Relaxed surfaces of Co2Ni6Cu2H5 (Cmmm)

Miller indices refer to the conventional cell with roughly a = 3.6 Å, b = 39.2 Å, c = 3.6 Å. A slab's termination, or an adsorbate's site, needn't be the most stable one. Unless it was free, the lattice is the bulk crystal's, which may come from another functional.

A (010) slab (8 Co, 8 Cu, 20 H and 24 Ni atoms, net moment 0.4 μB), relaxed in r2SCAN with the first 42 atoms held:
60
Lattice="3.5358 0 0 0 3.5378 0 0 0 51.7682" pbc="T T F"
H 1.768 0 12.321
Ni 0 0 12.477
H 0 1.769 12.452
Ni 1.768 1.769 12.477
Co 1.768 0 14.32
Co 0 1.769 14.331
Ni 0 0 15.997
Ni 1.768 1.769 16
Cu 1.768 0 17.779
Cu 0 1.769 17.78
Cu 0 0 19.579
Cu 1.768 1.769 19.58
Ni 1.768 0 21.359
Ni 0 1.769 21.361
Co 0 0 23.028
Co 1.768 1.769 23.039
H 0 0 24.907
Ni 1.768 0 24.882
Ni 0 1.769 24.882
H 1.768 1.769 25.038
H 1.768 0 26.732
H 0 1.769 26.73
Ni 1.768 1.769 26.733
H 0 0 28.51
Ni 1.768 0 28.51
Ni 0 1.769 28.51
H 1.768 1.769 28.51
H 1.768 0 30.288
H 0 1.769 30.289
Ni 1.768 1.769 30.286
H 1.768 1.769 31.982
H 0 0 32.112
Ni 1.768 0 32.137
Ni 0 1.769 32.138
Co 0 0 33.991
Co 1.768 1.769 33.981
Ni 1.768 0 35.66
Ni 0 1.769 35.658
Cu 0 0 37.441
Cu 1.768 1.769 37.439
Cu 1.768 0 39.24
Cu 0 1.769 39.239
H 0 0 7.118
Ni 1.768 0 7.125
H 1.768 1.769 7.118
Ni 0 0 8.829
Ni 1.768 1.769 8.829
H 1.768 0 8.896
H 0 1.769 8.87
H 0 0 10.606
Ni 1.768 0 10.621
H 1.768 1.769 10.606
Ni 0 0 41.028
Ni 1.768 1.769 41.027
Co 1.768 0 42.691
Co 0 1.769 42.691
Ni 0 0 44.464
Ni 1.768 1.769 44.464
H 1.768 0 44.877
H 0 1.769 44.877

A (010) slab (8 Co, 8 Cu, 20 H and 24 Ni atoms, net moment 0.4 μB), relaxed in r2SCAN with the first 40 atoms held:
60
Lattice="3.5358 0 0 0 3.5378 0 0 0 51.6842" pbc="T T F"
Co 1.768 0 12.541
Co 0 1.769 12.552
Ni 0 0 14.218
Ni 1.768 1.769 14.22
Cu 1.768 0 16
Cu 0 1.769 16.001
Cu 0 0 17.799
Cu 1.768 1.769 17.801
Ni 1.768 0 19.58
Ni 0 1.769 19.582
Co 0 0 21.249
Co 1.768 1.769 21.259
H 0 0 23.128
Ni 1.768 0 23.103
Ni 0 1.769 23.103
H 1.768 1.769 23.259
H 1.768 0 24.952
H 0 1.769 24.951
Ni 1.768 1.769 24.954
H 0 0 26.73
Ni 1.768 0 26.73
Ni 0 1.769 26.73
H 1.768 1.769 26.73
H 1.768 0 28.508
H 0 1.769 28.51
Ni 1.768 1.769 28.507
H 1.768 1.769 30.202
H 0 0 30.333
Ni 1.768 0 30.358
Ni 0 1.769 30.358
Co 0 0 32.212
Co 1.768 1.769 32.202
Ni 1.768 0 33.881
Ni 0 1.769 33.879
Cu 0 0 35.662
Cu 1.768 1.769 35.66
Cu 1.768 0 37.461
Cu 0 1.769 37.46
Ni 0 0 39.243
Ni 1.768 1.769 39.241
H 1.768 0 6.834
H 0 1.769 6.93
Ni 0 0 7.157
Ni 1.768 1.769 7.158
Ni 1.768 0 8.845
H 0 0 8.874
H 1.768 1.769 8.873
H 1.768 0 10.532
Ni 0 0 10.691
H 0 1.769 10.678
Ni 1.768 1.769 10.691
Co 1.768 0 40.927
Co 0 1.769 40.921
Ni 0 0 42.791
H 0 1.769 42.75
Ni 1.768 1.769 42.791
H 1.768 0 42.866
H 0 0 44.532
H 1.768 1.769 44.533
Ni 1.768 0 44.557
